Relaxed crystal structures

CoTi4(PO4)6 (R-3), relaxed in r2SCAN+U:
{"group": "R-3", "cell": {"a": 8.581, "c": 20.625}, "sites": [["Co", "3a", 0, 0, 0], ["Ti", "6c", 0, 0, 0.1459], ["Ti", "6c", 0, 0, 0.3683], ["P", "18f", 0.0076, 0.292, 0.7462], ["O", "18f", 0.0117, 0.1922, 0.8079], ["O", "18f", 0.0102, 0.1914, 0.6866], ["O", "18f", 0.0219, 0.1965, 0.4187], ["O", "18f", 0.0277, 0.8434, 0.9233]]}

SrTi4(PO4)6 (R-3), relaxed in r2SCAN+U:
{"group": "R-3", "cell": {"a": 8.317, "c": 22.712}, "sites": [["Sr", "3a", 0, 0, 0], ["Ti", "6c", 0, 0, 0.1492], ["Ti", "6c", 0, 0, 0.3543], ["P", "18f", 0.0028, 0.2858, 0.7483], ["O", "18f", -0.014, 0.1821, 0.8058], ["O", "18f", 0.0776, 0.2193, 0.6979], ["O", "18f", 0.0727, 0.2185, 0.4001], ["O", "18f", -0.0155, 0.8105, 0.9093]]}

SrMg6Al6Ti2O20 (R-3), relaxed in r2SCAN+U:
{"group": "R-3", "cell": {"a": 7.483, "c": 21.232}, "sites": [["Sr", "3a", 0, 0, 0], ["Ti", "6c", 0, 0, 0.3975], ["O", "6c", 0, 0, 0.215], ["Mg", "18f", 0.9006, 0.5339, 0.0525], ["Al", "18f", 0.9155, 0.5316, 0.1762], ["O", "18f", 0.444, 0.1559, -0.0073], ["O", "18f", 0.4263, 0.1407, 0.2147], ["O", "18f", 0.5875, 0.8532, 0.2174]]}

SrMg6Al6Ti2O20 (R-3), relaxed in r2SCAN+U:
{"group": "R-3", "cell": {"a": 7.603, "c": 20.613}, "sites": [["Sr", "3a", 0, 0, 0], ["Ti", "6c", 0, 0, 0.4034], ["O", "6c", 0, 0, 0.2292], ["Al", "18f", 0.8993, 0.5385, 0.0535], ["Mg", "18f", 0.9175, 0.5349, 0.184], ["O", "18f", 0.4539, 0.1447, 0.0004], ["O", "18f", 0.4163, 0.1355, 0.2279], ["O", "18f", 0.5844, 0.8321, 0.2252]]}

Li2BaMg6Ti6O20 (R-3), relaxed in r2SCAN+U:
{"group": "R-3", "cell": {"a": 7.818, "c": 21.512}, "sites": [["Ba", "3a", 0, 0, 0], ["Li", "6c", 0, 0, 0.4103], ["O", "6c", 0, 0, 0.2345], ["Ti", "18f", 0.9202, 0.5434, 0.0561], ["Mg", "18f", 0.9302, 0.5407, 0.1877], ["O", "18f", 0.4348, 0.1284, 0.0019], ["O", "18f", 0.4207, 0.1421, 0.2257], ["O", "18f", 0.6009, 0.8344, 0.221]]}

Li6La2Al6Ti2O19 (R-3), relaxed in r2SCAN+U:
{"group": "R-3", "cell": {"a": 7.548, "c": 20.691}, "sites": [["O", "3a", 0, 0, 0], ["Ti", "6c", 0, 0, 0.3723], ["La", "6c", 0, 0, 0.1999], ["Al", "18f", 0.7619, 0.7884, 0.0573], ["Li", "18f", 0.5777, 0.8877, 0.1371], ["O", "18f", 0.4129, 0.1752, 0.0021], ["O", "18f", 0.4497, 0.1591, 0.2257], ["O", "18f", 0.567, 0.8678, 0.2284]]}

Li6Ba2Mg2Ti6O19 (R-3), relaxed in r2SCAN+U:
{"group": "R-3", "cell": {"a": 7.911, "c": 21.413}, "sites": [["O", "3a", 0, 0, 0], ["Mg", "6c", 0, 0, 0.375], ["Ba", "6c", 0, 0, 0.2117], ["Ti", "18f", 0.7573, 0.7798, 0.0577], ["Li", "18f", 0.578, 0.8954, 0.1356], ["O", "18f", 0.405, 0.1621, 0.0024], ["O", "18f", 0.4512, 0.1569, 0.2283], ["O", "18f", 0.5653, 0.8747, 0.2257]]}

BaMg6Al6Ti2O20 (R-3), relaxed in r2SCAN+U:
{"group": "R-3", "cell": {"a": 7.617, "c": 20.763}, "sites": [["Ba", "3a", 0, 0, 0], ["Ti", "6c", 0, 0, 0.4029], ["O", "6c", 0, 0, 0.2299], ["Al", "18f", 0.8995, 0.5371, 0.0538], ["Mg", "18f", 0.9184, 0.5362, 0.1834], ["O", "18f", 0.4542, 0.1447, 0.0005], ["O", "18f", 0.4126, 0.1319, 0.2262], ["O", "18f", 0.5834, 0.833, 0.2258]]}

BaMg6Al6Ti2O20 (R-3), relaxed in r2SCANh:
{"group": "R-3", "cell": {"a": 7.593, "c": 20.703}, "sites": [["Ba", "3a", 0, 0, 0], ["Ti", "6c", 0, 0, 0.403], ["O", "6c", 0, 0, 0.2298], ["Al", "18f", 0.8995, 0.5371, 0.0537], ["Mg", "18f", 0.9183, 0.536, 0.1833], ["O", "18f", 0.4542, 0.1447, 0.0005], ["O", "18f", 0.4125, 0.1317, 0.2261], ["O", "18f", 0.5828, 0.8327, 0.2259]]}

Li6BaHf2Ti6O20 (R-3), relaxed in r2SCAN+U:
{"group": "R-3", "cell": {"a": 7.895, "c": 21.638}, "sites": [["Ba", "3a", 0, 0, 0], ["Hf", "6c", 0, 0, 0.4042], ["O", "6c", 0, 0, 0.2376], ["Ti", "18f", 0.9062, 0.5539, 0.06], ["Li", "18f", 0.9253, 0.5302, 0.1926], ["O", "18f", 0.4477, 0.1441, -0.004], ["O", "18f", 0.4231, 0.154, 0.2328], ["O", "18f", 0.596, 0.8308, 0.2228]]}

Na6BaHf2Ti6O20 (R-3), relaxed in r2SCAN+U:
{"group": "R-3", "cell": {"a": 8.087, "c": 23.227}, "sites": [["Ba", "3a", 0, 0, 0], ["Hf", "6c", 0, 0, 0.3978], ["O", "6c", 0, 0, 0.2431], ["Ti", "18f", 0.9079, 0.5492, 0.0559], ["Na", "18f", 0.9308, 0.5222, 0.1897], ["O", "18f", 0.4552, 0.143, -0.0037], ["O", "18f", 0.4127, 0.1562, 0.2431], ["O", "18f", 0.5882, 0.8121, 0.2287]]}

Na6BaTi8O20 (R-3), relaxed in r2SCAN+U:
{"group": "R-3", "cell": {"a": 7.942, "c": 23.058}, "sites": [["Ba", "3a", 0, 0, 0], ["Ti", "6c", 0, 0, 0.3974], ["O", "6c", 0, 0, 0.2414], ["Ti", "18f", 0.9099, 0.5509, 0.0549], ["Na", "18f", 0.9335, 0.5231, 0.1871], ["O", "18f", 0.4536, 0.1486, -0.0035], ["O", "18f", 0.4113, 0.1547, 0.2407], ["O", "18f", 0.5732, 0.809, 0.2317]]}
